Relaxed point defects in Hf5Si3Ge2O20 (I-4)

Each is one defect in a periodic cell, named by the atoms that it adds and removes. Nearby atoms may have rearranged, and its site needn't be the most stable one. Unless it was free, the lattice is the bulk crystal's, which may come from another functional.

One interstitial Ni atom (Ge8Hf20NiO80Si12, charge -2), loosely relaxed in r2SCAN:
121
Lattice="7.4027 -7.4027 3.0424 7.4027 7.4027 3.0424 0 0 12.1694" pbc="T T T"
Ge 2.932 -1.552 1.514
O 3.387 2.018 1.945
O 4.113 -2.053 2.709
O 1.823 -0.986 2.744
Si 7.392 -7.361 3.042
Si 4.442 1.42 3.034
Hf 5.908 -3.024 3.1
O 4.996 -4.829 3.409
O 6.824 -1.099 3.438
O 7.979 1.04 3.474
O 9.814 -2.551 4.051
O 3.865 0.341 4.104
O 4.995 2.486 4.142
O 6.885 6.282 4.102
O 7.967 -6.318 4.155
Hf 2.942 -1.582 4.544
Si 7.316 -0.009 4.537
Hf 8.913 -4.437 4.569
O 10.182 3.029 4.744
Hf 6.058 4.229 4.654
O 7.033 -3.507 5.04
O 4.856 -2.416 5.011
O 1.111 -0.58 5.027
O 7.881 3.228 5.039
O 6.24 0.517 5.631
O 8.319 -0.597 5.668
O 12.119 -2.431 5.805
O 2.65 2.437 5.771
Hf 10.21 -1.293 5.93
Hf 7.394 -7.361 6.141
Si 5.935 -2.951 6.11
Si 0.035 -0.021 6.115
O 10.202 1.205 6.088
Hf 4.448 1.418 6.069
Si 9.162 2.666 6.077
O 8.429 -5.564 6.424
O 9.476 -3.248 6.351
O 3.515 -0.399 6.393
O 6.601 5.495 6.402
O 5.516 3.148 6.478
Ni 12.205 -0.841 7.093
O 5.356 -3.981 7.224
O 6.469 -1.861 7.214
O 9.538 3.873 7.191
O 8.2 1.871 7.274
Ge 11.775 1.183 7.511
Ge 8.949 -4.366 7.592
Ge 2.952 -1.526 7.607
Hf 7.402 0.003 7.636
Ge 5.984 4.394 7.619
O 9.308 -1.008 7.993
O 5.513 0.845 8.044
O 3.369 2.012 8.04
O 11.605 -2.333 8.315
O 7.781 -3.861 8.798
O 4.094 -2.029 8.835
O 1.828 -0.931 8.811
O 10.752 1.96 8.805
O 13.111 1.136 8.908
O 7.094 3.898 8.871
Hf 5.935 -2.941 9.149
Si 10.438 -1.509 9.087
Si 4.452 1.459 9.122
Hf 8.924 2.859 9.105
O 5.038 -4.79 9.447
O 9.801 4.74 9.445
O 6.863 -1.106 9.576
O 7.955 1.044 9.575
O 7.98 -6.312 10.214
O 9.787 -2.535 10.215
O 10.953 -0.415 10.189
O 3.888 0.399 10.226
O 5.011 2.551 10.195
O 6.881 6.311 10.255
Hf 8.904 -4.425 10.642
Hf 2.934 -1.467 10.646
Hf 11.89 1.502 10.584
Si 7.411 -0.027 10.664
Hf 5.957 4.428 10.66
O 7.023 -3.494 11.08
O 4.819 -2.432 11.123
O 1.088 -0.458 11.058
O 13.744 0.503 11.123
O 9.984 2.397 11.09
O 7.787 3.477 11.126
O 8.5 -0.552 11.747
O 6.323 0.522 11.746
O 12.212 -2.426 11.824
O 2.633 2.385 11.852
Hf 10.368 -1.462 12.09
Hf 7.39 -7.384 12.203
Si 5.952 -2.943 12.18
Hf 4.479 1.44 12.153
Si 8.891 2.923 12.177
O 11.303 0.34 12.447
O 8.341 -5.545 12.47
O 9.467 -3.302 12.487
O 3.552 -0.379 12.514
O 5.36 3.296 12.488
O 6.485 5.559 12.538
O 9.438 4.025 13.246
O 5.453 -4.041 13.266
O 6.511 -1.86 13.26
O 8.345 1.834 13.271
Ge 8.903 -4.435 13.696
Hf 7.424 -0.019 13.699
Ge 11.863 1.458 13.665
Ge 5.871 4.429 13.731
O 11.49 -2.002 14.106
O 9.299 -0.917 14.072
O 5.551 0.913 14.108
O 7.777 -3.884 14.917
O 12.979 0.924 14.89
O 10.701 2.001 14.853
O 7.014 3.811 14.92
Si 10.386 -1.458 15.161
Hf 8.901 2.967 15.24
O 9.606 4.942 15.421
O 10.902 -0.36 16.272
Hf 11.773 1.609 16.764
O 13.742 0.605 17.139

One interstitial Ni atom (Ge8Hf20NiO80Si12, charge -1, atomic moments summing to 0.9 μB), loosely relaxed in r2SCAN:
121
Lattice="7.4027 -7.4027 3.0424 7.4027 7.4027 3.0424 0 0 12.1694" pbc="T T T"
Ge 2.957 -1.467 1.52
O 3.368 2.031 1.933
O 4.129 -1.984 2.716
O 1.862 -0.727 2.663
Hf 5.948 -2.989 3.002
Si 4.468 1.512 3.008
O 5.436 -4.962 3.142
O 6.876 -1.102 3.459
O 7.946 1.057 3.481
O 7.917 -6.271 4.062
O 9.844 -2.562 4.112
O 3.936 0.44 4.113
O 5.001 2.595 4.099
O 6.882 6.322 4.119
Hf 8.898 -4.42 4.538
Hf 2.907 -1.341 4.488
Si 7.405 -0.026 4.563
Hf 5.932 4.453 4.556
O 7.023 -3.494 4.982
O 4.853 -2.363 5.015
O 1.073 -0.482 4.967
O 9.987 2.407 5.024
O 7.775 3.429 4.991
O 8.493 -0.532 5.668
O 6.321 0.52 5.653
O 2.623 2.372 5.735
O 12.203 -2.374 5.757
Hf 4.483 1.471 6.043
Si 5.949 -2.967 6.084
Hf 10.386 -1.392 6.057
Si 8.898 2.963 6.113
O 8.304 -5.532 6.361
O 9.463 -3.278 6.38
O 3.504 -0.353 6.38
O 11.327 0.398 6.392
O 5.378 3.307 6.392
O 6.516 5.563 6.393
O 9.344 4.294 6.928
O 5.377 -4.039 7.176
O 6.497 -1.875 7.182
O 8.314 1.915 7.234
Ge 11.765 1.742 7.547
Ge 8.906 -4.424 7.575
Ge 2.943 -1.511 7.57
Hf 7.417 -0.007 7.597
Ge 5.96 4.43 7.608
O 11.454 -2.03 8.018
O 9.276 -0.916 8.032
O 5.538 0.909 7.989
O 3.369 2.01 8.009
Ni 10.777 3.565 8.127
O 7.758 -3.905 8.79
O 4.075 -2.072 8.779
O 1.822 -0.952 8.791
O 12.897 0.949 8.761
O 7.048 3.84 8.848
Hf 5.926 -2.974 9.119
Si 10.371 -1.498 9.106
Hf 14.717 0.069 9.07
Si 4.453 1.454 9.09
O 10.457 1.609 9.088
O 5.001 -4.796 9.44
Hf 8.787 2.768 9.366
O 9.722 4.761 9.414
O 6.842 -1.155 9.548
O 7.811 1.007 9.575
O 7.93 -6.323 10.196
O 9.788 -2.606 10.153
O 3.902 0.365 10.166
O 4.991 2.532 10.193
O 6.851 6.301 10.177
O 10.982 -0.536 10.273
Hf 8.886 -4.462 10.617
Hf 2.959 -1.5 10.641
Hf 11.804 1.427 10.627
Hf 5.892 4.431 10.636
Si 7.351 -0.098 10.667
O 7.019 -3.51 11.072
O 4.843 -2.4 11.051
O 1.13 -0.548 11.085
O 13.687 0.532 11.058
O 9.943 2.442 11.224
O 7.736 3.457 11.176
O 8.481 -0.58 11.731
O 12.195 -2.443 11.844
O 6.297 0.475 11.761
O 2.631 2.365 11.827
Si 5.927 -2.941 12.137
Hf 10.348 -1.495 12.116
Si 0.007 -0.004 12.138
Si 14.78 0.007 12.144
Hf 4.472 1.443 12.122
Hf 7.394 7.382 12.145
Si 8.833 2.957 12.277
O 9.468 -3.339 12.437
O 6.483 5.537 12.449
O 8.32 -5.584 12.472
O 3.561 -0.379 12.452
O 11.254 0.339 12.487
O 5.334 3.299 12.479
O 5.333 -4.012 13.182
O 6.486 -1.875 13.254
O 8.297 1.846 13.336
O 9.374 4.059 13.323
Ge 8.915 -4.454 13.665
Hf 7.404 -0.025 13.715
Ge 11.814 1.488 13.682
Ge 5.913 4.435 13.681
O 11.437 -2.036 14.099
O 9.268 -0.938 14.092
O 5.55 0.939 14.096
O 7.85 -3.768 14.862
O 12.971 0.918 14.861
O 10.689 2.034 14.898
O 7.042 3.873 14.897
Si 10.36 -1.476 15.188
Hf 8.861 2.919 15.301
O 9.79 4.78 15.559
O 10.917 -0.391 16.266
Hf 11.906 1.472 16.735
O 13.739 0.402 17.066
